Relaxed point defects in Y3AlN (Pm-3m)

Each is one defect in a periodic cell, named by the atoms that it adds and removes. Nearby atoms may have rearranged, and its site needn't be the most stable one. Unless it was free, the lattice is the bulk crystal's, which may come from another functional.

One interstitial F atom (Al16FN16Y48), relaxed in PBEsol with the lattice free:
81
Lattice="9.4483 9.4818 0 9.4483 0 9.4483 18.8966 18.9637 -18.8966" pbc="T T T"
N 21.252 21.322 -16.54
N 25.981 26.049 -16.529
Y 16.53 16.581 -14.169
Al 18.898 18.958 -14.172
Y 21.265 21.322 -14.173
Al 23.622 23.69 -14.169
Y 16.536 14.226 -11.807
Y 18.898 16.611 -11.808
N 21.263 16.596 -11.81
Y 21.269 18.959 -11.816
N 21.263 21.322 -11.81
Y 23.626 21.322 -11.812
N 25.993 21.322 -11.799
Y 30.708 23.708 -11.807
Y 11.812 11.841 -9.445
Al 14.177 14.205 -9.445
Al 18.898 14.485 -9.445
Y 21.261 16.611 -9.445
Al 23.625 18.958 -9.445
Y 25.979 21.322 -9.445
F 28.346 21.322 -9.445
N 11.815 11.841 -7.08
Y 14.178 11.841 -7.079
Y 16.536 14.226 -7.083
Y 21.26 14.226 -7.083
Y 18.898 16.611 -7.082
N 21.263 16.596 -7.08
Y 23.622 16.581 -7.077
Y 25.984 18.937 -7.083
Y 21.269 18.959 -7.075
N 25.993 21.322 -7.092
Y 28.346 21.322 -7.078
Y 7.082 7.1 -4.721
Al 9.45 9.476 -4.718
Y 11.816 11.841 -4.717
Y 16.531 11.841 -4.725
Al 14.174 14.209 -4.721
Al 18.898 14.205 -4.724
Y 21.266 16.581 -4.721
Al 23.622 18.954 -4.721
N 7.085 7.085 -2.362
Y 9.45 7.07 -2.36
Y 11.812 9.455 -2.359
N 11.803 11.841 -2.351
Y 14.17 11.841 -2.364
N 16.533 11.841 -2.362
Y 18.898 11.841 -2.359
Y 16.527 14.204 -2.367
Y 21.269 14.204 -2.367
N 21.263 16.567 -2.362
Y 23.622 16.581 -2.365
N 25.981 16.596 -2.362
Y 25.976 18.959 -2.367
Y 2.368 2.359 0.003
Al 4.723 4.723 0.003
Y 7.087 7.07 0.003
Y 11.813 7.07 0.003
Al 9.45 9.196 0.003
Al 14.171 9.476 0.003
Al 18.898 9.497 0.003
Y 16.536 11.841 0.003
Al 18.898 14.184 0.003
Y 25.983 16.611 0.003
Y 4.721 2.359 2.37
Y 7.079 4.723 2.374
Y 9.45 7.07 2.366
N 11.815 7.085 2.368
Y 14.174 7.1 2.371
N 16.533 7.114 2.368
Y 11.812 9.455 2.365
Y 16.527 9.477 2.374
N 16.533 11.841 2.368
Y 18.898 11.841 2.365
Y 21.269 14.204 2.374
Y 7.083 2.359 4.731
Al 9.45 4.723 4.73
Y 11.818 7.1 4.727
Al 14.174 9.472 4.727
Y 9.45 2.359 7.084
Y 14.174 7.1 7.083
Y 16.536 9.455 7.089
